Relaxed structures from a DFT study of the coincidence interface of Si-terminated CoSi2(111) with Ta-terminated WC-type TaN(0001)

They can include metastable forms and reference structures, such as a clean host or a free molecule. Learned potentials proposed many of the starting structures, and made any amorphous part.

A slab (Co35N36Si70Ta48), relaxed in r2SCAN with the first 45 atoms held:
189
Lattice="9.3964 3.255 0 -7.5171 6.51 0 0 0 37.6667" pbc="T T F"
N -0.974 2.744 13.948
N -3.788 3.32 13.948
N -1.882 5.469 13.948
N -0.031 0.044 14.043
N 4.682 1.687 13.994
N 1.865 2.205 13.994
N 6.529 3.841 13.974
N 3.722 4.386 13.994
N 0.934 4.908 13.974
N -4.71 6.039 13.974
N 2.799 7.108 14.043
N -0.016 7.635 14.043
Ta -1.313 1.146 15.448
Ta 0.571 3.227 15.396
Ta -5.002 4.412 15.448
Ta 5.255 4.995 15.396
Ta -0.329 5.974 15.448
Ta -3.073 6.565 15.396
Ta 1.575 0.55 15.483
Ta 6.261 2.263 15.483
Ta 3.423 2.759 15.54
Ta -2.215 3.844 15.453
Ta 2.434 5.465 15.483
Ta 1.544 8.184 15.699
Si -0.207 0.553 17.606
Si 5.188 3.728 17.578
Si 1.702 3.803 17.578
Si 3.328 7.006 17.606
Si -0.368 7.228 17.606
Si -4.138 7.257 17.578
Si -2.215 3.844 17.911
Co -0.345 2.753 18.005
Co -2.204 6.009 18.005
Co 5.302 6.026 18.005
Co 7.234 2.831 18.072
Co -5.937 5.933 18.072
Co 1.456 6.023 18.072
Co 3.423 2.759 18.505
Si 1.526 1.652 19.039
Si -0.294 4.922 19.009
Si 7.155 4.897 19.009
Si -4.108 4.968 19.009
Si 3.413 4.956 19.039
Si -2.187 8.18 19.039
Si 1.544 8.184 19.004
Ta 1.543 0.589 6.732
Ta -1.275 1.13 6.731
Ta 6.243 2.216 6.732
Ta 3.423 2.759 6.73
Ta 0.605 3.302 6.728
Ta -2.215 3.844 6.726
Ta -5.035 4.387 6.731
Ta 5.302 4.929 6.728
Ta 2.484 5.473 6.732
Ta -0.334 6.015 6.731
Ta -3.155 6.557 6.728
Ta 1.544 8.184 6.737
N -0.022 0.045 8.21
N 4.677 1.675 8.205
N 1.858 2.216 8.205
N -0.961 2.758 8.202
N -3.782 3.302 8.202
N 6.555 3.843 8.206
N 3.735 4.387 8.205
N 0.919 4.93 8.206
N -1.9 5.473 8.202
N -4.721 6.015 8.206
N 2.795 7.1 8.21
N -0.02 7.643 8.21
Ta 1.543 0.588 9.638
Ta -1.275 1.129 9.635
Ta 6.243 2.216 9.638
Ta 3.423 2.759 9.635
Ta 0.605 3.301 9.631
Ta -2.215 3.844 9.627
Ta -5.035 4.388 9.635
Ta 5.301 4.929 9.631
Ta 2.484 5.473 9.638
Ta -0.333 6.015 9.635
Ta -3.154 6.558 9.631
Ta 1.544 8.184 9.65
N -0.024 0.041 11.107
N 4.678 1.678 11.093
N 1.86 2.213 11.093
N -0.964 2.754 11.084
N -3.784 3.306 11.084
N 6.554 3.842 11.089
N 3.732 4.386 11.093
N 0.92 4.93 11.089
N -1.896 5.472 11.084
N -4.722 6.016 11.089
N 2.793 7.103 11.107
N -0.017 7.643 11.107
Ta -1.28 1.123 12.546
Ta 0.607 3.297 12.53
Ta -2.215 3.844 12.525
Ta -5.039 4.396 12.546
Ta 5.297 4.929 12.53
Ta -0.325 6.014 12.546
Ta -3.152 6.562 12.53
Ta 1.541 0.589 12.557
Ta 6.244 2.214 12.557
Ta 3.423 2.759 12.557
Ta 2.485 5.475 12.557
Ta 1.544 8.184 12.602
Si -0.341 2.749 20.486
Si 7.189 2.764 20.495
Si -5.973 6.006 20.495
Si -2.203 6.015 20.486
Si 1.537 6.018 20.495
Si 5.296 6.024 20.486
Si 3.423 2.759 20.698
Co 1.509 1.653 21.296
Co -4.086 4.933 21.257
Co -0.336 4.92 21.257
Co 7.175 4.934 21.257
Co 3.422 4.97 21.296
Co -2.179 8.165 21.296
Co 1.544 8.184 21.262
Si -0.363 0.578 22.067
Si -2.215 3.844 22.055
Si 1.536 3.846 22.068
Si 5.308 3.85 22.068
Si -4.092 7.091 22.068
Si -0.312 7.081 22.067
Si 3.427 7.129 22.067
Si 1.538 1.672 23.602
Si -4.092 4.931 23.578
Si -0.335 4.926 23.578
Si 3.424 4.935 23.602
Si 7.179 4.93 23.578
Si -2.21 8.18 23.602
Si 1.544 8.184 23.583
Co -0.345 0.587 24.36
Co -2.215 3.844 24.351
Co 1.544 3.845 24.359
Co 5.303 3.844 24.359
Co -4.094 7.099 24.359
Co -0.329 7.092 24.36
Co 3.427 7.109 24.36
Si -0.338 2.759 25.11
Si 3.423 2.759 25.119
Si 7.179 2.754 25.115
Si -5.976 6.019 25.115
Si -2.213 6.012 25.11
Si 1.55 6.014 25.115
Si 5.304 6.016 25.11
Si -0.338 0.589 26.665
Si -2.215 3.844 26.66
Si 1.545 3.844 26.662
Si 5.302 3.843 26.662
Si -4.095 7.1 26.662
Si -0.333 7.097 26.665
Si 3.424 7.102 26.665
Co -0.335 2.759 27.412
Co 3.423 2.759 27.418
Co 7.18 2.756 27.415
Co -5.975 6.017 27.415
Co -2.215 6.014 27.412
Co 1.547 6.014 27.415
Co 5.303 6.014 27.412
Si 1.544 1.676 28.201
Si -4.095 4.93 28.195
Si -0.334 4.93 28.195
Si 3.425 4.928 28.201
Si 7.181 4.928 28.195
Si -2.216 8.183 28.201
Si 1.544 8.184 28.2
Si -0.334 2.759 29.717
Si 3.423 2.759 29.72
Si 7.181 2.758 29.719
Si -5.973 6.015 29.719
Si -2.215 6.015 29.717
Si 1.545 6.014 29.719
Si 5.302 6.013 29.717
Co 1.543 1.675 30.487
Co -4.094 4.929 30.48
Co -0.336 4.929 30.48
Co 3.424 4.93 30.487
Co 7.182 4.93 30.48
Co -2.215 8.183 30.487
Co 1.544 8.184 30.484
Si -0.337 0.589 31.136
Si -2.215 3.844 31.132
Si 1.544 3.845 31.136
Si 5.304 3.844 31.136
Si -4.095 7.098 31.136
Si -0.335 7.098 31.136
Si 3.424 7.1 31.136

A slab (Co35N36Si70Ta48), relaxed in r2SCAN with the first 45 atoms held:
189
Lattice="9.3964 3.255 0 -7.5171 6.51 0 0 0 38.187" pbc="T T F"
N 4.685 1.684 17.418
N 1.868 2.199 17.413
N -0.972 2.737 17.366
N -3.786 3.313 17.363
N 6.531 3.838 17.39
N 3.727 4.382 17.41
N 0.939 4.903 17.399
N -1.88 5.462 17.374
N -4.708 6.033 17.395
N -0.027 0.04 17.46
N 2.803 7.103 17.461
N -0.011 7.632 17.468
Ta 0.573 3.221 18.816
Ta 5.259 4.99 18.809
Ta -3.072 6.56 18.822
Ta -1.311 1.141 18.864
Ta 6.264 2.26 18.905
Ta -2.212 3.837 18.873
Ta -4.999 4.406 18.866
Ta 2.438 5.461 18.905
Ta -0.325 5.97 18.876
Ta -5.94 7.055 18.901
Ta 3.425 2.756 18.96
Ta 1.547 8.18 19.119
Si -0.208 0.557 21.024
Si 5.187 3.729 20.996
Si 1.699 3.808 20.998
Si 3.328 7.011 21.026
Si -0.369 7.232 21.029
Si -4.138 7.261 21
Si -2.219 3.852 21.332
Co -0.35 2.758 21.417
Co -2.204 6.015 21.439
Co 5.301 6.028 21.421
Co 7.233 2.835 21.495
Co -5.937 5.936 21.488
Co 1.456 6.027 21.493
Co 3.421 2.764 21.925
Si -0.294 4.925 22.431
Si 7.154 4.903 22.428
Si -4.11 4.973 22.429
Si 1.543 8.188 22.424
Si 1.523 1.657 22.456
Si 3.412 4.959 22.458
Si -2.188 8.186 22.464
Si -5.556 5.103 6.426
Si -0.264 2.023 6.532
Si -0.339 8.648 6.532
Si 3.547 2.04 6.72
Co 1.619 0.848 6.848
Si 1.648 5.313 6.751
Co 1.714 7.636 6.785
Si 5.318 5.339 7.02
Co 7.2 4.115 7.649
Co 3.414 4.307 7.734
Si -1.919 2.96 7.941
Co -3.922 4.1 7.897
Si -2.028 5.356 7.946
Si 0.038 6.775 7.919
Co -2.229 7.534 7.948
Si 1.745 9.656 7.902
Si 1.672 2.803 8.02
Si 5.269 3.175 7.956
Co -0.024 4.35 7.989
Si -4.311 6.406 8.009
Si 3.318 6.602 8.023
Ta 5.321 4.98 9.966
Ta 1.539 0.607 10.065
Ta -1.275 1.133 10.079
Ta 6.324 2.195 10.124
Ta 3.452 2.748 10.058
Ta 2.448 5.409 10.128
Ta 1.562 8.116 10.077
Ta 0.555 3.291 10.247
Ta -2.213 3.895 10.237
Ta -5.028 4.414 10.189
Ta -0.378 5.984 10.223
Ta -3.125 6.551 10.231
N 6.56 3.853 11.549
N 3.745 4.374 11.533
N -0.014 0.027 11.559
N 4.71 1.682 11.606
N 1.874 2.207 11.59
N -3.8 3.306 11.611
N -4.732 6.034 11.622
N 2.792 7.073 11.592
N 0.008 7.637 11.627
N -0.976 2.744 11.656
N 0.909 4.911 11.664
N -1.907 5.479 11.7
Ta 1.543 0.585 13.045
Ta -1.274 1.119 13.04
Ta 6.253 2.22 13.047
Ta 3.435 2.756 13.032
Ta 5.302 4.923 13.012
Ta 0.61 3.287 13.081
Ta -2.221 3.835 13.084
Ta -5.042 4.382 13.063
Ta 2.489 5.463 13.053
Ta -0.324 6.013 13.092
Ta -3.156 6.564 13.083
Ta 1.552 8.179 13.055
N -0.021 0.036 14.512
N 4.682 1.683 14.51
N 1.869 2.205 14.507
N -0.964 2.742 14.512
N -3.788 3.294 14.5
N 6.555 3.839 14.491
N 3.74 4.379 14.494
N 0.929 4.925 14.52
N -1.894 5.47 14.524
N -4.724 6.014 14.511
N 2.794 7.096 14.521
N -0.01 7.645 14.526
Ta 5.3 4.922 15.939
Ta 1.543 0.584 15.974
Ta -1.278 1.116 15.96
Ta 6.247 2.211 15.974
Ta 3.427 2.756 15.971
Ta 0.612 3.291 15.957
Ta -2.213 3.838 15.955
Ta -5.037 4.39 15.966
Ta 2.49 5.469 15.976
Ta -0.321 6.011 15.98
Ta -3.15 6.559 15.96
Ta 1.547 8.18 16.019
Si -0.343 2.753 23.905
Si 7.186 2.768 23.92
Si -5.974 6.012 23.918
Si -2.204 6.019 23.91
Si 1.537 6.021 23.919
Si 5.295 6.029 23.905
Si 3.423 2.763 24.125
Co 1.507 1.658 24.708
Co -4.088 4.937 24.671
Co -0.336 4.923 24.672
Co 7.173 4.94 24.67
Co 3.422 4.974 24.71
Co -2.18 8.169 24.715
Co 1.543 8.189 24.677
Si -0.366 0.583 25.478
Si -2.216 3.849 25.469
Si 1.535 3.85 25.486
Si 5.308 3.856 25.487
Si -4.094 7.095 25.486
Si -0.312 7.083 25.478
Si 3.427 7.134 25.478
Si 1.538 1.678 27.025
Si -4.093 4.937 26.998
Si -0.334 4.929 26.998
Si 3.424 4.937 27.026
Si 7.176 4.933 26.997
Si -2.214 8.185 27.028
Si 1.543 8.188 27.006
Co -0.345 0.592 27.767
Co -2.216 3.848 27.76
Co 1.545 3.848 27.774
Co 5.301 3.846 27.775
Co -4.097 7.105 27.774
Co -0.331 7.096 27.768
Co 3.424 7.111 27.768
Si -0.339 2.764 28.545
Si -2.216 6.016 28.546
Si 5.302 6.02 28.546
Si 3.422 2.763 28.564
Si 7.179 2.759 28.552
Si -5.977 6.022 28.552
Si 1.547 6.018 28.552
Si -0.34 0.593 30.073
Si -2.216 3.848 30.067
Si 1.543 3.847 30.075
Si 5.301 3.848 30.075
Si -4.095 7.103 30.075
Si -0.335 7.1 30.074
Si 3.423 7.106 30.074
Co -0.339 2.762 30.833
Co 7.18 2.759 30.839
Co -5.978 6.021 30.838
Co -2.214 6.016 30.834
Co 1.546 6.019 30.838
Co 5.302 6.02 30.834
Co 3.422 2.763 30.853
Si 1.541 1.68 31.5
Si -4.096 4.936 31.492
Si -0.334 4.932 31.492
Si 3.424 4.933 31.5
Si 7.178 4.931 31.492
Si -2.217 8.186 31.5
Si 1.543 8.188 31.497
